Relaxed structures from a DFT study of randomly placed Ru atoms on Al sites in Ru2Al3 (I4/mmm); 6.0 per 100 lattice sites, or 10% of the Al sites

They can include metastable forms, forms that only their symmetry keeps from distorting, and reference structures, such as a clean host or a free molecule. Many lattices were held, and may come from another functional. Learned potentials proposed many of the starting structures, and made any amorphous part.

A periodic cell (108 Al and 92 Ru atoms), relaxed in PBEsol with the lattice free:
200
Lattice="12.2406 -6.0929 0.0073 -6.1242 -12.1935 -0.0088 -0.0108 -0.0048 -14.4829" pbc="T T T"
Al 3.013 -15.23 -14.467
Al 6.103 -15.236 -14.475
Al -6.133 -12.191 -14.443
Al 9.16 -9.167 -14.429
Al 9.139 -6.083 -14.429
Al -0.013 -3.054 -14.443
Ru -1.547 -10.684 -13.112
Ru 1.533 -10.638 -13.059
Ru 4.557 -10.636 -13.133
Ru 1.511 -7.656 -13.091
Ru 4.504 -7.564 -13.119
Ru -1.539 -13.725 -13.027
Ru 4.561 -13.702 -12.967
Ru -4.581 -10.705 -13.002
Ru -1.53 -7.668 -13.042
Ru 7.62 -7.624 -12.957
Ru 1.521 -4.577 -13.012
Ru 4.557 -4.599 -13.035
Ru 4.567 -16.766 -12.932
Ru 1.484 -13.675 -12.899
Ru 7.622 -13.729 -12.931
Ru 7.617 -10.663 -12.945
Ru 10.707 -7.616 -12.879
Ru -1.519 -4.609 -12.917
Ru 7.609 -4.566 -12.938
Ru 1.56 -1.529 -12.941
Al 5.985 -9.092 -11.775
Al 6.094 -15.265 -11.704
Al 3.04 -15.216 -11.684
Al -6.095 -12.18 -11.659
Al -0.058 -12.098 -11.693
Al 3.11 -12.092 -11.689
Al 6.004 -12.122 -11.705
Al -3.018 -9.207 -11.726
Al 3.098 -9.088 -11.722
Al 9.163 -9.143 -11.667
Al 0.038 -6.198 -11.711
Al 6.045 -6.168 -11.727
Al -3.069 -6.138 -11.691
Al 9.143 -6.095 -11.656
Al 3.124 -3.096 -11.664
Al 6.044 -3.081 -11.661
Al 0.013 -3.041 -11.681
Ru 0.009 -9.226 -11.553
Ru -2.944 -12.149 -11.528
Ru 2.938 -6.152 -11.536
Ru 4.578 -10.44 -10.156
Ru 4.62 -4.834 -10.153
Al 4.58 -16.761 -10.054
Al 7.583 -13.769 -10.133
Al 7.555 -10.639 -10.142
Al -1.448 -7.74 -10.057
Al 1.473 -7.741 -10.063
Al 7.573 -7.63 -10.054
Al 10.732 -7.599 -10.081
Al -1.494 -4.591 -10.123
Al 1.529 -4.558 -10.094
Al 7.628 -4.541 -10.082
Al -1.56 -13.676 -9.994
Al 1.502 -13.679 -10.048
Al 4.581 -13.679 -10.044
Al -4.533 -10.712 -10.037
Al -1.519 -10.632 -9.966
Al 1.493 -10.615 -10.021
Ru 4.618 -7.625 -10.029
Al 1.603 -1.493 -10.033
Ru -3.081 -6.138 -8.98
Ru 3.046 -15.212 -8.79
Ru 6.126 -15.238 -8.787
Ru -6.115 -12.195 -8.783
Ru 3.072 -12.122 -8.758
Ru 6.13 -12.145 -8.759
Ru 9.18 -9.187 -8.824
Ru 2.937 -6.163 -8.752
Ru -0.01 -6.098 -8.755
Ru 9.143 -6.1 -8.803
Ru -0.012 -3.096 -8.792
Ru 3.083 -3.113 -8.762
Ru 6.092 -3.077 -8.758
Ru 0.004 -12.177 -8.7
Ru -3.065 -9.11 -8.714
Ru -3.048 -12.187 -8.63
Ru 6.22 -9.191 -8.584
Ru -0.024 -9.12 -8.567
Ru 3.004 -9.139 -8.63
Ru 6.198 -6.064 -8.627
Ru 4.596 -7.581 -7.394
Al 4.581 -16.754 -7.286
Al 4.599 -13.707 -7.251
Al 10.706 -7.639 -7.306
Ru -1.708 -4.772 -7.272
Al 1.527 -1.547 -7.25
Al -1.528 -13.73 -7.205
Al 1.533 -13.716 -7.239
Al 7.678 -13.679 -7.24
Ru 7.887 -10.796 -7.235
Al -1.556 -10.655 -7.169
Al 1.5 -10.702 -7.168
Al 4.616 -10.68 -7.196
Al -4.593 -10.647 -7.234
Al 7.728 -7.635 -7.203
Ru -1.621 -7.433 -7.212
Al 1.501 -4.551 -7.22
Al 4.555 -4.596 -7.218
Al 7.701 -4.512 -7.215
Al 1.455 -7.603 -7.145
Ru 9.215 -9.157 -5.767
Ru 6.179 -9.137 -5.755
Ru 9.215 -6.123 -5.776
Ru 12.21 -6.116 -5.803
Ru -0.071 -3.075 -5.831
Ru 3.08 -15.251 -5.721
Ru 6.112 -15.251 -5.732
Ru 0.002 -15.24 -5.722
Ru -3.102 -12.197 -5.667
Ru -0.004 -12.191 -5.68
Ru 3.08 -12.203 -5.719
Ru 6.185 -12.18 -5.718
Ru -3.066 -9.104 -5.698
Ru -0.026 -9.117 -5.677
Ru 3.07 -9.122 -5.74
Ru -0.044 -6.061 -5.674
Ru 3.027 -6.1 -5.72
Ru 6.141 -6.111 -5.746
Ru 3.027 -3.037 -5.707
Ru -3.062 -6.098 -5.525
Al 4.595 -16.817 -4.471
Al 4.607 -7.614 -4.477
Al 1.423 -1.54 -4.45
Al 7.587 -13.779 -4.363
Al -1.539 -13.728 -4.432
Al 1.544 -13.727 -4.446
Al 4.605 -13.721 -4.446
Al -4.64 -10.683 -4.436
Al -1.556 -10.672 -4.414
Al 1.553 -10.672 -4.42
Al 4.609 -10.659 -4.439
Al 7.624 -10.604 -4.374
Al -1.515 -7.668 -4.361
Al 1.533 -7.633 -4.391
Al 7.706 -7.603 -4.422
Al 4.594 -4.571 -4.441
Al 7.679 -4.585 -4.442
Al -1.517 -4.477 -4.387
Al 1.507 -4.522 -4.41
Ru 10.748 -7.594 -4.238
Al 3.076 -15.254 -2.797
Al 6.077 -15.276 -2.765
Al 0.012 -15.246 -2.837
Al -3.098 -12.209 -2.836
Al 0.004 -12.19 -2.839
Al 3.075 -12.204 -2.824
Al 6.114 -12.192 -2.793
Al 9.171 -12.186 -2.803
Al -3.08 -9.18 -2.79
Al 0 -9.174 -2.817
Al 3.076 -9.133 -2.834
Al 6.122 -9.11 -2.809
Al -0.017 -6.084 -2.816
Al 3.056 -6.088 -2.845
Al 6.138 -6.097 -2.837
Al 3.042 -3.024 -2.8
Al 9.231 -9.076 -2.723
Al 9.243 -6.135 -2.739
Al 12.164 -6.127 -2.723
Al -0.071 -2.984 -2.718
Ru 1.543 -10.679 -1.567
Ru 4.6 -10.663 -1.576
Ru -1.543 -7.623 -1.555
Ru 1.523 -7.606 -1.567
Ru 4.6 -7.597 -1.571
Ru 4.589 -4.557 -1.562
Ru 4.568 -16.765 -1.453
Ru -1.534 -13.729 -1.547
Ru 1.525 -13.722 -1.547
Ru 4.581 -13.723 -1.521
Ru 7.632 -13.725 -1.535
Ru -4.629 -10.697 -1.534
Ru -1.541 -10.695 -1.538
Ru 7.66 -10.652 -1.54
Ru 7.656 -7.608 -1.504
Ru -1.537 -4.577 -1.492
Ru 7.661 -4.581 -1.547
Ru 1.506 -4.541 -1.55
Ru 1.517 -1.529 -1.475
Ru 10.702 -7.613 -1.316
Al 0.006 -9.147 -0.082
Al 3.053 -9.138 -0.096
Al 6.131 -9.133 -0.052
Al 3.045 -6.049 -0.081
Al 0.02 -15.247 -0.034
Al -3.079 -12.224 -0.047
Al 0.03 -12.206 -0.05
Al 3.051 -12.218 -0.038
Al 6.129 -12.192 -0.018
Al 9.155 -12.19 0.003
Al -3.098 -9.137 -0.044
Al -0.013 -6.1 -0.039
Al 6.126 -6.078 -0.042
Ru 3.074 -3.054 0.002

A periodic cell (108 Al and 92 Ru atoms), relaxed in PBEsol with the lattice free:
200
Lattice="-12.1889 -0.0026 -0.0003 0.0005 -0.007 14.5442 0.0034 15.2421 -0.0077" pbc="T T T"
Al -3.055 2.997 0.04
Al -12.171 6.09 0
Al -9.119 6.116 0.028
Al -6.079 12.192 -0.002
Al -0.012 12.192 0.034
Ru -9.142 15.213 0.032
Al -3.047 15.238 0.034
Al -9.134 3.017 0.075
Al -6.098 3.048 0.07
Al 0 3.036 0.07
Al -9.119 12.172 0.069
Al -12.17 15.234 0.066
Al -6.107 15.22 0.073
Ru -4.53 7.631 1.384
Ru -1.585 7.648 1.391
Ru -4.556 10.627 1.426
Ru -4.54 4.618 1.498
Ru -1.563 4.617 1.485
Ru -10.679 7.627 1.529
Ru -7.586 7.626 1.528
Ru -1.559 10.617 1.453
Ru -10.674 10.653 1.541
Ru -7.594 10.652 1.524
Ru -4.564 13.688 1.536
Ru -1.533 13.697 1.524
Ru -10.671 1.518 1.571
Ru -7.607 1.522 1.585
Ru -4.571 1.524 1.569
Ru -1.527 1.526 1.568
Ru -10.685 4.591 1.551
Ru -7.589 4.592 1.567
Ru -10.664 13.691 1.572
Ru -7.605 13.696 1.58
Al -6.053 3.086 2.848
Al -3.047 3.095 2.813
Al -0.042 3.092 2.841
Al -9.138 6.108 2.818
Al -6.005 6.13 2.815
Al -0.098 6.129 2.814
Al -9.127 9.139 2.781
Al -6.004 9.133 2.792
Al -0.081 9.13 2.803
Al -6.042 12.14 2.823
Al -3.048 12.112 2.768
Al -0.064 12.146 2.837
Al -9.13 12.16 2.848
Al -9.138 15.227 2.829
Al -6.065 15.222 2.849
Al -3.044 15.223 2.813
Al -0.022 15.22 2.839
Al -9.144 3.075 2.851
Ru -3.051 6.274 2.984
Ru -3.084 9.013 2.98
Al -10.681 1.526 4.405
Al -7.605 1.522 4.434
Al -4.544 1.534 4.431
Al -1.549 1.536 4.436
Al -10.698 4.61 4.404
Al -7.589 4.607 4.418
Al -10.688 7.624 4.422
Al -7.583 7.623 4.444
Al -10.676 10.651 4.423
Al -10.678 13.68 4.408
Al -7.59 13.684 4.43
Al -4.543 13.671 4.449
Al -1.554 13.684 4.441
Al -4.473 4.664 4.47
Al -1.619 4.651 4.476
Al -4.489 10.602 4.514
Al -1.617 10.591 4.488
Al -7.589 10.658 4.455
Al -4.488 7.629 4.586
Al -1.623 7.64 4.57
Ru -9.142 0.002 5.694
Ru -6.081 -0.002 5.715
Ru -9.14 3.057 5.663
Ru -6.08 3.059 5.692
Ru -0.015 3.067 5.677
Ru -9.142 6.107 5.692
Ru -0.012 6.116 5.735
Ru -9.135 9.136 5.712
Ru 0 9.142 5.737
Ru -9.139 12.178 5.701
Ru -6.062 12.165 5.74
Ru -0.028 12.163 5.678
Ru -3.048 15.231 5.711
Ru -0.002 15.232 5.686
Ru -3.056 3.047 5.769
Ru -6.085 6.108 5.764
Ru -6.088 9.143 5.769
Ru -3.046 12.181 5.795
Ru -3.052 6.113 5.978
Ru -3.054 9.153 5.974
Al -10.696 1.531 7.182
Al -4.592 1.496 7.235
Al -1.498 1.497 7.219
Ru -7.607 1.561 7.222
Al -1.474 4.515 7.241
Al -10.668 4.562 7.189
Al -7.613 4.561 7.204
Al -10.647 7.636 7.238
Al -10.659 10.638 7.215
Al -10.673 13.725 7.175
Al -7.593 13.736 7.205
Al -1.515 13.742 7.232
Al -4.625 4.529 7.262
Al -7.625 7.636 7.266
Al -4.653 7.675 7.334
Al -1.446 7.677 7.306
Al -7.605 10.649 7.259
Al -4.6 10.674 7.336
Al -1.506 10.663 7.295
Al -4.57 13.726 7.256
Ru -9.152 3.028 8.612
Ru -12.165 12.209 8.622
Ru -3.055 3.08 8.718
Ru -0.003 6.046 8.692
Ru -9.143 6.077 8.726
Ru -3.028 6.063 8.666
Ru -9.127 12.208 8.659
Ru -9.134 15.234 8.652
Ru -12.152 0.014 8.8
Ru -6.111 -0.001 8.776
Ru -3.026 -0.004 8.771
Ru -6.06 3.058 8.767
Ru -0.026 3.071 8.752
Ru -6.094 6.04 8.779
Ru -12.161 9.135 8.804
Ru -9.153 9.146 8.83
Ru -3.044 12.202 8.798
Ru -6.12 12.257 8.795
Ru -6.111 9.14 8.863
Ru -3.022 9.11 8.906
Al -7.67 1.526 10.023
Al -4.563 1.526 10.02
Al -1.52 1.549 10.013
Al -10.624 1.576 10.038
Al -10.652 4.531 10.023
Al -7.663 4.503 10.019
Al -10.688 10.745 10.024
Al -10.618 13.683 10.025
Al -1.464 13.687 10.037
Al -10.694 7.544 10.067
Al -4.572 7.535 10.102
Al -1.454 7.53 10.093
Al -7.634 7.562 10.088
Al -7.639 10.743 10.075
Al -4.572 10.693 10.108
Al -1.447 10.732 10.074
Al -4.556 13.747 10.083
Ru -4.365 4.628 10.277
Ru -1.673 4.66 10.282
Ru -7.779 13.753 10.285
Ru -9.134 3.049 11.533
Ru -12.111 12.26 11.533
Ru -3.053 2.831 11.572
Ru -12.163 5.932 11.555
Al -6.046 3.078 11.678
Al -0.055 3.1 11.7
Al -9.181 5.981 11.744
Al -6.066 5.985 11.731
Al -6.106 9.139 11.672
Al -3.016 9.128 11.691
Al -12.157 9.164 11.704
Al -9.152 9.151 11.713
Al -3.004 12.207 11.718
Al -6.118 12.271 11.7
Al -12.159 15.195 11.739
Al -6.16 15.204 11.745
Al -9.125 0.049 11.835
Al -3.029 0.062 11.765
Al -3.036 6.079 11.833
Al -9.163 12.255 11.768
Ru -4.586 10.687 12.947
Ru -10.657 7.591 13.024
Ru -7.634 7.58 12.958
Ru -4.595 7.601 12.99
Ru -1.451 7.585 13.013
Ru -7.63 10.686 12.994
Ru -1.477 10.691 13.014
Ru -4.558 13.741 13.007
Ru -4.627 1.494 13.118
Ru -1.481 1.502 13.131
Ru -10.69 1.556 13.068
Ru -7.599 1.559 13.112
Ru -10.679 4.524 13.112
Ru -7.616 4.517 13.086
Ru -4.538 4.48 13.107
Ru -1.549 4.521 13.113
Ru -10.651 10.7 13.064
Ru -10.665 13.711 13.144
Ru -1.505 13.719 13.051
Ru -7.618 13.716 13.163
Al -3.051 9.162 14.442
Al -6.117 6.077 14.526
Al -3.054 6.088 14.519
Al -12.154 9.149 14.524
Ru -9.176 9.147 14.497
Al -6.144 9.148 14.479
Al -3.054 12.185 14.516

A periodic cell (108 Al and 92 Ru atoms), relaxed in PBEsol with the lattice free:
200
Lattice="12.2465 -6.1076 0.0034 -6.122 -12.2125 0.0031 -0.0014 -3.0488 -14.4654" pbc="T T T"
Al -3.088 -12.216 -14.459
Al 9.16 -9.169 -14.454
Al 0.014 -9.141 -14.461
Al 0.035 -12.269 -14.434
Al 3.072 -12.223 -14.386
Al 6.098 -12.192 -14.418
Al 3.061 -9.119 -14.392
Al 6.125 -9.144 -14.39
Ru -3.056 -9.154 -14.298
Ru 4.603 -19.849 -13.11
Ru -1.548 -16.761 -13.037
Ru 4.595 -16.785 -12.97
Ru 7.598 -16.839 -12.993
Ru -4.591 -13.725 -12.962
Ru 7.608 -13.702 -12.988
Ru -1.516 -10.754 -12.996
Ru 10.741 -10.708 -12.981
Ru -1.49 -7.579 -13.016
Ru 1.56 -4.545 -12.959
Ru 1.541 -16.796 -12.918
Ru -1.576 -13.752 -12.938
Ru 1.529 -13.763 -12.907
Ru 4.603 -13.742 -12.906
Ru 1.509 -10.691 -12.898
Ru 4.593 -10.672 -12.864
Ru 7.674 -10.694 -12.901
Ru 1.514 -7.597 -12.92
Ru 4.589 -7.597 -12.908
Ru 7.648 -7.603 -12.928
Al 3.145 -18.376 -11.675
Al 6.062 -18.356 -11.703
Al -0.046 -15.302 -11.657
Al 6.154 -15.279 -11.654
Al 9.198 -12.232 -11.654
Ru -3.056 -9.165 -11.65
Al -0.055 -9.162 -11.66
Al 9.249 -9.112 -11.707
Al -0.022 -3.02 -11.731
Al 3.083 -15.279 -11.649
Al -3.099 -12.2 -11.624
Al -0.012 -12.23 -11.614
Al 3.074 -12.202 -11.625
Al 6.126 -12.207 -11.606
Al 3.053 -9.14 -11.642
Al 6.144 -9.144 -11.638
Al 0.001 -6.069 -11.639
Al 3.088 -6.057 -11.63
Al 6.078 -6.049 -11.62
Ru -3.06 -15.298 -11.465
Ru 10.807 -7.665 -10.207
Al 1.557 -16.814 -10.061
Al 1.554 -13.732 -10.064
Al 1.521 -10.672 -10.059
Al 1.506 -7.64 -10.078
Al 7.704 -7.641 -10.075
Ru 4.507 -4.483 -10.067
Al 4.618 -16.827 -10.014
Al 7.699 -16.742 -9.99
Al -1.569 -13.771 -10.019
Al 4.604 -13.758 -10.028
Al 7.713 -13.804 -10.025
Al -4.673 -13.746 -10.035
Al 4.596 -10.661 -10.041
Al 7.688 -10.676 -10.042
Al -1.623 -10.641 -10.033
Al 10.721 -10.625 -10.023
Al -1.6 -7.683 -10.048
Al 4.606 -7.621 -10.045
Al 1.541 -4.545 -10.004
Ru 3.093 -18.349 -8.755
Ru 3.056 -15.265 -8.776
Ru -0.023 -12.228 -8.81
Ru 3.061 -12.204 -8.768
Ru 6.137 -12.225 -8.79
Ru 9.197 -12.209 -8.752
Ru -0.028 -9.163 -8.801
Ru 6.152 -9.158 -8.775
Ru 3.047 -9.145 -8.786
Ru -0.005 -6.089 -8.807
Ru 6.131 -15.286 -8.701
Ru 0.063 -15.245 -8.718
Ru -3.102 -12.232 -8.704
Ru 9.216 -9.154 -8.716
Ru 3.034 -6.132 -8.723
Ru 6.172 -6.113 -8.75
Ru 6.133 -18.31 -8.638
Ru -3.125 -15.218 -8.639
Ru -3.087 -9.176 -8.587
Ru 0.006 -3.049 -8.635
Ru 4.589 -4.576 -7.416
Al 1.557 -16.772 -7.254
Al 4.565 -16.774 -7.257
Al -1.51 -10.722 -7.262
Al 1.526 -10.706 -7.276
Al 4.616 -10.697 -7.259
Al 4.607 -7.66 -7.27
Al 7.672 -7.667 -7.266
Al -1.507 -7.578 -7.268
Al 1.491 -7.648 -7.286
Al -1.485 -13.766 -7.209
Al -4.601 -13.726 -7.164
Al 1.554 -13.696 -7.213
Al 4.554 -13.683 -7.245
Al 7.631 -13.698 -7.231
Al 7.658 -10.714 -7.231
Al 10.7 -7.68 -7.226
Al -1.538 -4.598 -7.194
Al 1.505 -4.589 -7.183
Ru -4.608 -10.695 -7.04
Ru -0.006 -9.162 -5.872
Ru 6.124 -6.127 -5.87
Ru 9.186 -6.118 -5.856
Ru 6.068 -18.358 -5.758
Ru 6.046 -15.227 -5.779
Ru -3.014 -9.128 -5.763
Ru 3.074 -9.14 -5.819
Ru 6.131 -9.134 -5.766
Ru 3.063 -6.134 -5.834
Ru 0.012 -15.299 -5.721
Ru 3.073 -15.254 -5.71
Ru -2.992 -12.229 -5.728
Ru -0.004 -12.212 -5.701
Ru 3.05 -12.171 -5.666
Ru 6.118 -12.21 -5.683
Ru 9.196 -12.246 -5.667
Ru 9.166 -9.178 -5.695
Ru 0.01 -6.114 -5.71
Ru 3.087 -3.069 -5.7
Ru -0.003 -3.036 -5.638
Al 1.537 -16.862 -4.5
Al 1.498 -10.591 -4.461
Al 1.559 -7.685 -4.496
Al 7.634 -7.584 -4.461
Al 4.603 -4.684 -4.501
Al 4.573 -16.846 -4.445
Al -1.504 -13.75 -4.38
Al 7.639 -13.782 -4.419
Al -4.574 -13.705 -4.391
Al 1.531 -13.736 -4.408
Al 4.575 -13.725 -4.389
Ru -4.624 -10.666 -4.415
Al 7.642 -10.675 -4.42
Al -1.482 -10.608 -4.424
Al 4.597 -10.597 -4.444
Al -1.482 -7.675 -4.45
Al 10.648 -7.605 -4.403
Al -1.534 -4.592 -4.393
Al 1.551 -4.621 -4.413
Ru 4.59 -7.613 -4.263
Ru 0.041 -9.046 -2.954
Ru 9.118 -6.078 -2.971
Al 6.17 -18.263 -2.815
Al 0.004 -15.304 -2.812
Al 3.048 -15.346 -2.822
Al 6.163 -15.342 -2.803
Al 3.062 -12.171 -2.821
Al 6.126 -12.195 -2.8
Al -3.103 -12.12 -2.817
Al 0.013 -12.14 -2.779
Al -3.117 -9.211 -2.811
Al 3.097 -9.068 -2.755
Al 9.159 -9.125 -2.789
Al 0.01 -6.195 -2.772
Al 0.009 -3.051 -2.823
Al 3.076 -3.087 -2.833
Al 9.175 -12.226 -2.748
Al 6.07 -9.083 -2.734
Al 3.121 -6.181 -2.729
Al 6.095 -6.166 -2.741
Ru 4.586 -13.763 -1.589
Ru -1.524 -13.719 -1.57
Ru 1.548 -4.619 -1.562
Ru 4.582 -16.827 -1.505
Ru 1.535 -13.732 -1.55
Ru 7.653 -13.73 -1.485
Ru 4.581 -10.676 -1.502
Ru 7.649 -10.675 -1.485
Ru -1.516 -10.643 -1.475
Ru 1.558 -10.648 -1.484
Ru 10.716 -7.603 -1.538
Ru -1.531 -4.596 -1.512
Ru 4.603 -4.573 -1.485
Ru 7.629 -4.598 -1.468
Ru 1.547 -1.534 -1.547
Ru -4.595 -10.68 -1.394
Ru -1.556 -7.668 -1.419
Ru 1.544 -7.655 -1.383
Ru 7.656 -7.612 -1.439
Ru 4.588 -7.619 -1.311
Al 6.089 -15.252 -0.04
Al 0.002 -15.233 0.004
Al 3.043 -15.248 -0.016
Al -3.044 -12.219 -0.017
Ru 0.025 -12.224 -0.012
Al 3.056 -12.225 0.001
Al 6.1 -12.212 -0.026
Al 9.195 -9.152 -0.016
Al 3.055 -3.06 -0.021
Al 0.045 -3.042 -0.047
Al 0.017 -0.039 -0.027
